Relaxed point defects in La2OSeF2 (R-3m)

Each is one defect in a periodic cell, named by the atoms that it adds and removes. Nearby atoms may have rearranged, and its site needn't be the most stable one. Unless it was free, the lattice is the bulk crystal's, which may come from another functional.

One La vacancy (F28La27O14Se14, net moment 1.9 μB), relaxed in r2SCAN:
83
Lattice="10.3856 -3.5977 0 -18.6941 -3.5977 0 -22.8483 5.9961 -14.875" pbc="T T T"
F -35.303 1.184 -14.243
F -31.157 1.23 -14.213
F -27.023 1.209 -14.243
F -22.838 1.208 -14.237
F -18.695 1.201 -14.241
F -24.953 4.779 -14.228
F -20.743 4.78 -14.221
F -12.463 2.396 -13.425
F -27.014 -1.21 -13.273
F -33.214 2.391 -13.253
F -29.111 2.399 -13.253
F -24.93 2.416 -13.264
F -20.758 2.425 -13.258
F -16.603 2.374 -13.265
La -33.231 -0.003 -13.128
La -29.082 -0.004 -13.129
La -24.924 0 -13.088
La -20.781 0.034 -13.132
La -27.025 3.573 -13.136
La -22.851 3.602 -13.127
La -18.661 3.592 -13.138
Se -24.969 -2.391 -11.046
Se -26.976 1.229 -11.046
Se -22.834 1.163 -11.044
Se -18.693 1.201 -11.038
Se -31.158 0.865 -10.895
Se -14.284 1.347 -10.909
Se -10.648 1.362 -10.906
La -26.988 -1.177 -8.895
La -22.875 -1.198 -8.896
La -18.655 -1.203 -8.908
La -14.528 -1.221 -8.896
La -10.408 -1.229 -8.909
La -16.634 2.433 -8.908
O -24.925 0 -8.308
O -20.765 -0.005 -8.346
O -16.617 0.007 -8.344
O -8.317 -0.003 -8.344
O -18.257 -3.35 -8.227
O -12.468 -0.497 -8.23
O -4.588 0.255 -8.229
O -26.946 -1.27 -6.517
O -6.268 -1.274 -6.526
O -14.627 -1.211 -6.518
O -10.303 -1.194 -6.527
O -22.816 -1.115 -6.519
O -18.742 -1.13 -6.527
O -2.077 -1.198 -6.343
La -18.74 -3.624 -6.024
La -20.772 0.03 -5.966
La -16.643 -0.015 -5.964
La -8.283 -0.015 -5.964
La -4.108 -0.026 -6.026
La -12.463 0.054 -6.026
La -14.54 -3.597 -5.949
Se -20.775 -2.37 -3.877
Se -16.647 -2.422 -3.887
Se -12.468 -2.358 -3.883
Se -8.311 -2.401 -3.851
Se -4.173 -2.413 -3.876
Se 0.021 -2.413 -3.878
Se -6.194 1.186 -3.886
La -12.457 -4.792 -1.795
La -8.315 -4.801 -1.779
La -4.157 -4.798 -1.795
La -10.388 -1.192 -1.789
La -6.226 -1.203 -1.801
La -2.077 -1.199 -1.796
La 2.076 -1.203 -1.787
F -18.697 -3.604 -1.613
F -14.54 -3.6 -1.607
F -10.388 -3.589 -1.569
F -6.239 -3.607 -1.575
F -2.083 -3.591 -1.576
F 2.086 -3.594 -1.576
F -4.145 -0.001 -1.581
F -10.372 -6 -0.667
F -6.24 -6.011 -0.669
F -8.308 -2.384 -0.652
F -4.172 -2.404 -0.663
F 0.002 -2.391 -0.667
F 4.172 -2.399 -0.665
F -12.472 -2.396 -0.647
